Relaxed crystal structures

NaAlSi3O8 (Pc), relaxed in r2SCAN:
{"group": "Pn", "cell": {"a": 8.67, "b": 4.804, "c": 8.215, "beta": 88}, "sites": [["Na", "2a", 0.475, 0.7129, 0], ["Al", "2a", 0.1389, 0.8654, 0.2048], ["Si", "2a", 0.1357, 0.9194, 0.8197], ["Si", "2a", 0.821, 0.5907, 0.1958], ["Si", "2a", 0.8228, 0.6373, 0.8203], ["O", "2a", 0.1217, 0.9866, 1.0081], ["O", "2a", 0.8516, 0.5269, 0.0044], ["O", "2a", 0.9684, 0.7132, 0.2835], ["O", "2a", -0.02, 0.7877, 0.7458], ["O", "2a", 0.1812, 0.1462, 0.3302], ["O", "2a", 0.172, 0.2001, 0.7122], ["O", "2a", 0.7783, 0.299, 0.2877], ["O", "2a", 0.7904, 0.376, 0.7044]]}

CaAl2Si2O8 (P21), relaxed in r2SCAN:
{"group": "P2_1", "cell": {"a": 8.233, "b": 8.588, "c": 4.849, "beta": 89.77}, "sites": [["Ca", "2a", 0.7501, 0.485, 0.8629], ["Al", "2a", 0.9357, 0.1531, 0.8993], ["Al", "2a", 0.5708, 0.8561, 0.6013], ["Si", "2a", 0.5486, 0.1673, 0.905], ["Si", "2a", 0.9494, 0.8436, 0.6107], ["O", "2a", 0.7346, 0.1572, 1.002], ["O", "2a", 0.7704, 0.896, 0.5244], ["O", "2a", 0.0379, 0.9853, 0.7814], ["O", "2a", 0.4701, 0.0112, 0.7681], ["O", "2a", 0.0581, 0.1904, 0.1895], ["O", "2a", 0.432, 0.1956, 0.1727], ["O", "2a", 0.0594, 0.8078, 0.339], ["O", "2a", 0.4581, 0.8159, 0.3046]]}

SrAl2Si2O8 (P-3), relaxed in r2SCAN:
{"group": "P-3", "cell": {"a": 5.195, "c": 7.61}, "sites": [["Sr", "1a", 0, 0, 0], ["Al", "2d", "1/3", "2/3", 0.2893], ["Si", "2d", "1/3", "2/3", 0.7213], ["O", "2d", "1/3", "2/3", 0.513], ["O", "6g", 0.4102, 0.0123, 0.2013]]}

LiAlSi3O8 (C2), relaxed in r2SCAN:
{"group": "C2", "cell": {"a": 4.804, "b": 12.366, "c": 6.296, "beta": 110.81}, "sites": [["Li", "2b", 0, 0.75, 0.5], ["Al", "2a", 0, 0.1617, 0], ["Si", "2a", 0, 0.8101, 0], ["Si", "4c", 0.1729, 0.983, 0.3488], ["O", "4c", 0.0272, 0.0814, 0.7823], ["O", "4c", 0.232, 0.8869, 0.1938], ["O", "4c", 0.6778, 0.24, 0.8731], ["O", "2b", 0, 0.5294, 0.5], ["O", "2b", 0, 0.9222, 0.5]]}

CaAl2Si2O8 (P-4), relaxed in r2SCAN:
{"group": "P-4", "cell": {"a": 5.083, "c": 6.997}, "sites": [["Ca", "1c", 0.5, 0.5, 0], ["Si", "1a", 0, 0, 0], ["Si", "1d", 0.5, 0.5, 0.5], ["Al", "2g", 0, 0.5, 0.2627], ["O", "4h", 0.1305, 0.2486, 0.1144], ["O", "4h", 0.2808, 0.6303, 0.3611]]}

NaAlSi3O8 (C2), relaxed in r2SCAN:
{"group": "C2", "cell": {"a": 4.886, "b": 12.499, "c": 6.494, "beta": 110.63}, "sites": [["Na", "2b", 0, 0.75, 0.5], ["Al", "2a", 0, 0.1876, 0], ["Si", "2a", 0, 0.8375, 0], ["Si", "4c", 0.1727, 0.0089, 0.3497], ["O", "4c", 0.0031, 0.1104, 0.7777], ["O", "4c", 0.2159, 0.9132, 0.1954], ["O", "4c", 0.6879, 0.2667, 0.892], ["O", "2b", 0, 0.5494, 0.5], ["O", "2b", 0, 0.9555, 0.5]]}

BaBeSi3O8 (P3), relaxed in r2SCAN:
{"group": "P3", "cell": {"a": 5.187, "c": 7.664}, "sites": [["Ba", "1a", 0, 0, 0.02], ["Be", "1b", "1/3", "2/3", 0.2457], ["Si", "1b", "1/3", "2/3", 0.6535], ["Si", "1c", "2/3", "1/3", 0.2399], ["Si", "1c", "2/3", "1/3", 0.6601], ["O", "1b", "1/3", "2/3", 0.4523], ["O", "1c", "2/3", "1/3", 0.4543], ["O", "3d", 0.5088, 0.9992, 0.1653], ["O", "3d", 0.5449, -0.0001, 0.7409]]}

SrSi2B2O8 (P-3), relaxed in r2SCAN:
{"group": "P-3", "cell": {"a": 4.834, "c": 7.341}, "sites": [["Sr", "1a", 0, 0, 0], ["B", "2d", "1/3", "2/3", 0.2897], ["Si", "2d", "1/3", "2/3", 0.6967], ["O", "2d", "1/3", "2/3", 0.4826], ["O", "6g", 0.4157, 0.9848, 0.2156]]}

SrSi2B2O8 (Pnma), no spin, relaxed in r2SCAN:
{"group": "Pnma", "cell": {"a": 8.143, "b": 7.937, "c": 8.936}, "sites": [["Sr", "4c", 0.1136, 0.25, 0.0795], ["Si", "8d", 0.0613, 0.0595, 0.6915], ["B", "8d", 0.2355, 0.0821, 0.4159], ["O", "4c", 0.3055, 0.25, 0.4106], ["O", "4c", 0.4913, 0.25, 0.8264], ["O", "8d", 0.0889, 0.0726, 0.3224], ["O", "8d", 0.1344, 0.0363, 0.8596], ["O", "8d", 0.2022, 0.0195, 0.5688]]}

BaSi2B2O8 (P321), relaxed in r2SCAN:
{"group": "P321", "cell": {"a": 4.926, "c": 7.512}, "sites": [["Ba", "1a", 0, 0, 0], ["B", "2d", "1/3", "2/3", 0.2942], ["Si", "2d", "1/3", "2/3", 0.6923], ["O", "2d", "1/3", "2/3", 0.4829], ["O", "6g", 0.4509, 0.9857, 0.2206]]}
